Relaxed surfaces of MgZnGa2 (P4/mmm)

Miller indices refer to the conventional cell with roughly a = 4.1 Å, c = 4.2 Å. A slab's termination, or an adsorbate's site, needn't be the most stable one. Unless it was free, the lattice is the bulk crystal's, which may come from another functional.

A (111) slab (14 Ga, 7 Mg and 7 Zn atoms), relaxed in r2SCAN:
28
Lattice="5.7621 0 0 2.8859 4.9873 0 0 0 28.4303" pbc="T T F"
Mg 0.044 0.025 7.094
Ga 2.933 0.011 7.14
Ga 1.479 2.533 7.14
Zn 4.392 2.533 7.209
Mg 2.931 1.69 9.549
Ga 5.821 1.67 9.537
Ga 4.361 4.201 9.537
Zn 7.213 4.16 9.517
Zn 1.455 0.839 11.874
Ga 4.346 0.835 11.878
Ga 2.899 3.343 11.878
Mg 5.777 3.332 11.872
Mg 0.01 0.006 14.215
Ga 2.891 0.006 14.215
Ga 1.453 2.499 14.215
Zn 4.334 2.499 14.215
Mg 2.891 1.667 16.558
Ga 5.769 1.655 16.552
Ga 4.322 4.164 16.552
Zn 7.213 4.16 16.556
Zn 1.454 0.839 18.913
Ga 4.307 0.797 18.893
Ga 2.847 3.328 18.893
Mg 5.736 3.308 18.881
Zn 4.275 2.466 21.222
Ga 2.849 0 21.29
Ga 1.427 2.466 21.29
Mg 8.624 4.973 21.336

A (110) slab (20 Ga, 10 Mg and 10 Zn atoms), relaxed in r2SCAN:
40
Lattice="5.7573 0 0 0 8.1558 0 0 0 28.7132" pbc="T T F"
Ga 1.507 6.117 7.343
Ga 4.251 6.117 7.343
Mg 0 0.016 8.555
Mg 0 4.062 8.555
Zn 2.879 4.169 8.645
Zn 2.879 8.064 8.645
Ga 1.503 2.039 9.813
Ga 4.254 2.039 9.813
Ga 1.396 6.117 10.176
Ga 4.361 6.117 10.176
Zn 0 0.022 11.487
Mg 2.879 0.011 11.499
Zn 0 4.055 11.487
Mg 2.879 4.067 11.499
Ga 1.409 2.039 12.784
Ga 4.348 2.039 12.784
Ga 1.456 6.117 13.011
Ga 4.301 6.117 13.011
Mg 0 0 14.357
Zn 2.879 0 14.357
Mg 0 4.078 14.357
Zn 2.879 4.078 14.357
Ga 1.456 2.039 15.702
Ga 4.301 2.039 15.702
Ga 1.409 6.117 15.93
Ga 4.348 6.117 15.93
Zn 0 4.1 17.226
Mg 2.879 4.088 17.215
Zn 0 8.133 17.226
Mg 2.879 8.145 17.215
Ga 1.396 2.039 18.537
Ga 4.361 2.039 18.537
Ga 1.503 6.117 18.9
Ga 4.254 6.117 18.9
Zn 2.879 0.091 20.068
Zn 2.879 3.986 20.068
Mg 0 4.094 20.158
Mg 0 8.14 20.158
Ga 1.507 2.039 21.37
Ga 4.251 2.039 21.37

A (221) slab (32 Ga, 16 Mg and 16 Zn atoms), relaxed in r2SCAN:
64
Lattice="5.7573 0 0 0 17.2977 0 0 0 25.178" pbc="T T F"
Ga 1.403 1.121 7.504
Ga 4.354 1.121 7.504
Mg 0 7.642 7.809
Zn 2.879 7.5 7.912
Mg 2.879 16.149 7.872
Zn 0 16.183 7.956
Zn 0 3.211 8.105
Ga 1.421 5.339 8.583
Ga 4.336 5.339 8.583
Ga 1.453 13.912 8.555
Ga 4.305 13.912 8.555
Mg 0 11.58 9.018
Zn 2.879 11.623 9.041
Mg 2.879 2.924 9.118
Ga 1.492 9.263 9.545
Ga 4.265 9.263 9.545
Ga 1.515 0.393 10.104
Ga 4.242 0.393 10.104
Zn 0 6.698 10.587
Mg 2.879 6.802 10.628
Mg 0 15.33 10.702
Zn 2.879 15.325 10.699
Ga 1.442 4.375 11.244
Ga 4.315 4.375 11.244
Ga 1.453 13.007 11.246
Ga 4.304 13.007 11.246
Mg 0 1.961 11.849
Mg 2.879 10.599 11.76
Zn 0 10.685 11.792
Zn 2.879 2.036 11.891
Ga 1.377 8.269 12.416
Ga 4.38 8.269 12.416
Ga 1.377 16.732 12.762
Ga 4.38 16.732 12.762
Mg 0 5.743 13.329
Zn 2.879 5.668 13.287
Zn 0 14.317 13.386
Mg 2.879 14.402 13.418
Ga 1.442 3.329 13.934
Ga 4.315 3.329 13.934
Ga 1.453 11.995 13.932
Ga 4.304 11.995 13.932
Mg 0 9.671 14.476
Zn 2.879 9.676 14.479
Mg 2.879 0.902 14.55
Zn 0 1.006 14.591
Ga 1.515 7.311 15.074
Ga 4.242 7.311 15.074
Ga 1.492 15.738 15.633
Ga 4.265 15.738 15.633
Mg 2.879 4.78 16.06
Zn 2.879 13.379 16.137
Mg 0 13.422 16.16
Ga 1.421 2.365 16.595
Ga 4.336 2.365 16.595
Ga 1.453 11.09 16.623
Ga 4.305 11.09 16.623
Zn 0 4.493 17.073
Zn 0 8.819 17.222
Zn 2.879 0.204 17.267
Mg 2.879 8.853 17.306
Mg 0 0.062 17.369
Ga 1.403 6.582 17.674
Ga 4.354 6.582 17.674

A (212) slab (32 Ga, 16 Mg and 16 Zn atoms), relaxed in r2SCAN:
64
Lattice="5.7621 0 0 0.0097 17.2734 0 0 0 25.1841" pbc="T T F"
Ga 4.207 1.197 7.368
Zn 1.269 1.162 7.503
Ga 2.835 7.509 7.824
Mg 2.794 16.125 7.835
Mg 5.736 7.599 7.856
Ga 5.642 16.183 7.923
Ga 1.399 13.845 8.523
Ga 4.279 5.303 8.601
Zn 4.306 13.867 8.592
Zn 1.364 5.306 8.668
Ga 5.64 2.996 8.822
Mg 0.007 11.498 9.039
Ga 2.902 11.59 9.132
Mg 2.773 2.891 9.154
Zn 1.486 9.177 9.645
Ga 4.27 9.161 9.66
Zn 4.28 0.387 9.966
Ga 1.493 0.313 10.06
Mg 2.862 6.775 10.625
Ga 2.851 15.251 10.64
Ga 5.731 6.693 10.658
Mg 5.737 15.262 10.683
Zn 4.322 4.353 11.234
Zn 1.478 12.91 11.237
Ga 1.444 4.339 11.304
Ga 4.342 12.897 11.322
Mg 0.003 1.973 11.77
Ga 0.031 10.526 11.774
Mg 2.896 10.497 11.833
Ga 2.882 1.969 11.892
Zn 4.394 8.175 12.509
Ga 1.451 8.124 12.606
Ga 4.301 16.819 12.578
Zn 1.359 16.768 12.675
Ga 2.861 5.7 13.293
Mg 5.74 5.696 13.414
Mg 2.856 14.445 13.351
Ga 5.721 14.416 13.41
Ga 4.298 3.33 13.88
Ga 1.411 12.046 13.862
Zn 4.274 12.033 13.947
Zn 1.42 3.316 13.95
Ga 0.011 0.976 14.527
Mg 0.015 9.681 14.501
Ga 2.901 9.691 14.544
Mg 2.881 0.894 14.559
Ga 4.25 7.356 15.124
Zn 1.463 7.282 15.218
Ga 1.483 15.782 15.525
Zn 4.266 15.766 15.539
Mg 2.97 4.778 16.03
Ga 2.85 13.353 16.052
Mg 5.745 13.445 16.145
Ga 0.103 4.673 16.362
Zn 4.379 2.363 16.517
Ga 1.464 2.366 16.583
Zn 1.446 11.076 16.592
Ga 4.353 11.098 16.662
Mg 0.006 0.07 17.328
Ga 0.111 8.76 17.261
Mg 2.958 8.818 17.349
Ga 2.908 0.16 17.36
Zn 4.474 6.508 17.681
Ga 1.536 6.473 17.816
